Relaxed surfaces of CuGa2AsS2 (I-4m2)

Miller indices refer to the conventional cell with roughly a = 3.9 Å, c = 16.3 Å. A slab's termination, or an adsorbate's site, needn't be the most stable one. Unless it was free, the lattice is the bulk crystal's, which may come from another functional.

A (100) slab with NH3 added as an adsorbate (As8Cu8Ga16H3NS16), relaxed in r2SCAN with the first 24 atoms held:
52
Lattice="7.6822 0 0 0 16.2388 0 0 0 19.9016" pbc="T T F"
As 1.921 3.869 5.587
As 5.762 3.869 5.587
S 1.921 9.263 5.66
S 5.762 9.263 5.66
S 1.921 14.79 5.849
S 5.762 14.79 5.849
Ga 0 10.368 6.213
Ga 3.841 10.368 6.213
Ga 0 5.063 6.314
Ga 3.841 5.063 6.314
Cu 0 15.751 6.365
Cu 3.841 15.751 6.365
S 0 1.27 7.741
S 3.841 1.27 7.741
Ga 1.921 2.609 7.741
Ga 5.762 2.609 7.741
S 0 6.849 7.741
S 3.841 6.849 7.741
Cu 1.921 8.119 7.741
Cu 5.762 8.119 7.741
As 0 12.179 7.741
As 3.841 12.179 7.741
Ga 1.921 13.63 7.741
Ga 5.762 13.63 7.741
As 1.921 4.082 9.624
S 1.921 9.431 9.65
Cu 3.851 0.058 9.722
Cu 7.672 0.058 9.722
As 5.762 4.096 9.672
S 5.762 9.417 9.664
S 1.921 14.967 9.682
S 5.762 14.955 9.687
Ga 0.019 5.584 9.76
Ga 3.822 5.584 9.76
Ga 3.844 10.785 9.805
Ga 7.679 10.785 9.805
Cu 1.921 7.722 11.067
Cu 5.762 7.693 11.085
Ga 1.921 13.227 11.132
Ga 5.762 13.216 11.14
Ga 5.762 2.286 11.195
Ga 1.921 2.599 11.482
S 0.012 6.731 11.661
S 3.829 6.731 11.661
S 0.027 1.255 11.764
S 3.814 1.255 11.764
As 0.004 12.049 11.924
As 3.837 12.049 11.924
H 1.11 4.614 12.873
H 2.731 4.614 12.873
N 1.921 3.996 13
H 1.921 3.648 13.953

A (100) slab with NH3 added as an adsorbate (As8Cu8Ga16H3NS16), relaxed in HSE06+D4 with the first 24 atoms held:
52
Lattice="7.6822 0 0 0 16.2388 0 0 0 19.9016" pbc="T T F"
As 1.921 3.869 5.587
As 5.762 3.869 5.587
S 1.921 9.263 5.66
S 5.762 9.263 5.66
S 1.921 14.79 5.849
S 5.762 14.79 5.849
Ga 0 10.368 6.213
Ga 3.841 10.368 6.213
Ga 0 5.063 6.314
Ga 3.841 5.063 6.314
Cu 0 15.751 6.365
Cu 3.841 15.751 6.365
S 0 1.27 7.741
S 3.841 1.27 7.741
Ga 1.921 2.609 7.741
Ga 5.762 2.609 7.741
S 0 6.849 7.741
S 3.841 6.849 7.741
Cu 1.921 8.119 7.741
Cu 5.762 8.119 7.741
As 0 12.179 7.741
As 3.841 12.179 7.741
Ga 1.921 13.63 7.741
Ga 5.762 13.63 7.741
As 1.921 4.099 9.588
As 5.762 4.118 9.637
S 5.762 9.438 9.644
S 1.921 9.453 9.63
Cu 3.843 0.043 9.707
Cu 7.681 0.043 9.707
Ga 0.021 5.591 9.73
Ga 3.82 5.591 9.73
S 1.921 14.939 9.673
S 5.762 14.933 9.677
Ga 3.845 10.776 9.78
Ga 7.679 10.776 9.78
Cu 1.921 7.743 11.073
Cu 5.762 7.713 11.094
Ga 1.921 13.201 11.099
Ga 5.762 13.196 11.105
Ga 5.762 2.323 11.163
Ga 1.921 2.639 11.451
S 0.013 6.7 11.638
S 3.828 6.7 11.638
S 0.023 1.308 11.749
S 3.818 1.308 11.749
As 0.002 12.025 11.891
As 3.839 12.025 11.891
H 1.111 4.678 12.805
H 2.73 4.678 12.805
N 1.921 4.059 12.938
H 1.921 3.721 13.894
